Relaxed structures: Pm-3m TbHg(110) on Fm-3m Cu(100)

2 cells of TbHg(110) on 6 of Cu(100), with [1-10] along [011]; the film is strained by +2.5% and −3.4% in the plane and +0.0% along its normal. The learned potential PET-MAD placed the film on the substrate, for up to three pairs of terminations. DFT then relaxed up to 6 Å on each side of the interface, with the rest of the substrate held and the rest of the film rigid, and the same atoms of each slab alone.

The interface (42 Cu, 10 Hg and 10 Tb atoms), relaxed in r2SCAN+rVV10:
62
Lattice="5.0479 0 0 0 7.5718 0 0 0 38.4" pbc="T T F"
Cu 0 2.523 7.527
Cu 2.524 2.523 7.527
Cu 0 5.047 7.527
Cu 2.524 5.047 7.527
Cu 0 7.57 7.527
Cu 2.524 7.57 7.527
Cu 1.261 1.261 9.245
Cu 3.785 1.261 9.245
Cu 1.261 3.784 9.245
Cu 3.785 3.784 9.245
Cu 1.261 6.308 9.245
Cu 3.785 6.308 9.245
Cu 0.001 0.001 11.022
Cu 2.525 0.001 11.022
Cu 0.001 2.525 11.022
Cu 2.525 2.525 11.022
Cu 0.001 5.049 11.022
Cu 2.525 5.049 11.022
Cu 1.262 1.262 12.776
Cu 3.786 1.262 12.776
Cu 1.262 3.786 12.776
Cu 3.786 3.786 12.776
Cu 1.262 6.31 12.776
Cu 3.786 6.31 12.776
Cu 0.005 2.542 14.552
Cu 2.519 2.542 14.552
Cu 0.004 5.048 14.569
Cu 2.52 5.048 14.569
Cu 0.005 7.554 14.552
Cu 2.519 7.554 14.552
Cu 3.786 1.263 16.242
Cu 1.262 1.262 16.3
Cu 1.261 3.796 16.376
Cu 3.785 3.807 16.359
Cu 1.263 6.3 16.375
Cu 3.787 6.289 16.357
Cu 2.547 0.038 18.057
Cu 5.027 0.038 18.057
Cu 2.544 2.485 18.059
Cu 5.026 2.486 18.06
Cu 0.021 5.049 18.202
Cu 2.503 5.048 18.202
Hg 3.786 1.267 20.307
Tb 1.262 3.216 20.422
Tb 1.262 6.893 20.421
Hg 3.786 5.056 20.551
Tb 3.786 3.131 23.013
Tb 3.785 6.98 23.013
Hg 1.261 1.27 23.087
Hg 1.261 5.056 23.138
Hg 3.785 1.27 25.671
Tb 1.261 3.163 25.671
Hg 3.785 5.056 25.671
Tb 1.261 6.949 25.671
Tb 3.782 3.159 28.251
Tb 3.782 6.945 28.251
Hg 1.263 1.279 28.361
Hg 1.263 5.065 28.361
Hg 3.777 1.285 30.851
Tb 1.254 3.175 30.941
Hg 3.777 5.071 30.851
Tb 1.254 6.96 30.941

The strained slab of Pm-3m TbHg(110) alone (10 Hg and 10 Tb atoms), relaxed in r2SCAN+rVV10:
20
Lattice="5.0479 0 0 0 7.5718 0 0 0 24" pbc="T T F"
Tb 1.262 3.168 6.705
Tb 1.262 6.954 6.705
Hg 3.786 1.276 6.885
Hg 3.786 5.062 6.884
Hg 1.263 1.276 9.242
Hg 1.263 5.062 9.241
Tb 3.787 3.169 9.391
Tb 3.787 6.955 9.391
Hg 3.787 1.273 11.996
Tb 1.263 3.166 11.996
Hg 3.787 5.059 11.996
Tb 1.263 6.952 11.996
Tb 3.784 3.163 14.575
Tb 3.784 6.949 14.575
Hg 1.265 1.283 14.685
Hg 1.265 5.069 14.685
Hg 3.779 1.289 17.176
Hg 3.779 5.075 17.176
Tb 1.256 3.178 17.265
Tb 1.256 6.964 17.265
